Relaxed crystal structures

Cu6AlGe (Pmm2), relaxed in r2SCAN:
{"group": "Pmm2", "cell": {"a": 4.172, "b": 5.197, "c": 4.504}, "sites": [["Cu", "1a", 0, 0, 0], ["Cu", "1d", 0.5, 0.5, 0.3328], ["Cu", "2g", 0, 0.2498, 0.5008], ["Cu", "2h", 0.5, 0.2521, 0.8309], ["Al", "1b", 0, 0.5, 0.9916], ["Ge", "1c", 0.5, 0, 0.3317]]}

Pd4Cu5Ge (P-1), relaxed in r2SCAN:
{"group": "P-1", "cell": {"a": 4.412, "b": 5.277, "c": 6.106, "alpha": 75.97, "beta": 74.07, "gamma": 79.79}, "sites": [["Pd", "2i", 0.1824, 0.7895, 0.6151], ["Pd", "2i", 0.3761, 0.6008, 0.1988], ["Cu", "1a", 0, 0, 0], ["Cu", "2i", 0.219, 0.2827, 0.6011], ["Cu", "2i", 0.4117, 0.0831, 0.2009], ["Ge", "1c", 0, 0.5, 0]]}

Pd4Cu5Ge (P4/m), relaxed in r2SCAN:
{"group": "P4/m", "cell": {"a": 6.233, "c": 3.386}, "sites": [["Ge", "1a", 0, 0, 0], ["Cu", "4j", 0.2157, 0.411, 0], ["Cu", "1d", 0.5, 0.5, 0.5], ["Pd", "4k", 0.2996, 0.1001, 0.5]]}

Pt4Cu3Ge (I4/mmm), relaxed in r2SCAN:
{"group": "I4/mmm", "cell": {"a": 3.989, "c": 13.808}, "sites": [["Pt", "8g", 0, 0.5, 0.1234], ["Cu", "2a", 0, 0, 0], ["Cu", "4e", 0, 0, 0.249], ["Ge", "2b", 0, 0, 0.5]]}

Pt4Cu3Ge (P4/mmm), relaxed in r2SCAN:
{"group": "P4/mmm", "cell": {"a": 2.862, "c": 13.534}, "sites": [["Ge", "1a", 0, 0, 0], ["Pt", "2h", 0.5, 0.5, 0.1256], ["Cu", "2g", 0, 0, 0.2558], ["Pt", "2h", 0.5, 0.5, 0.3772], ["Cu", "1b", 0, 0, 0.5]]}

Pt5Cu4Ge (P4/m), relaxed in r2SCAN:
{"group": "P4/m", "cell": {"a": 6.263, "c": 3.487}, "sites": [["Ge", "1a", 0, 0, 0], ["Cu", "4j", 0.2043, 0.4096, 0], ["Pt", "1d", 0.5, 0.5, 0.5], ["Pt", "4k", 0.2983, 0.0986, 0.5]]}
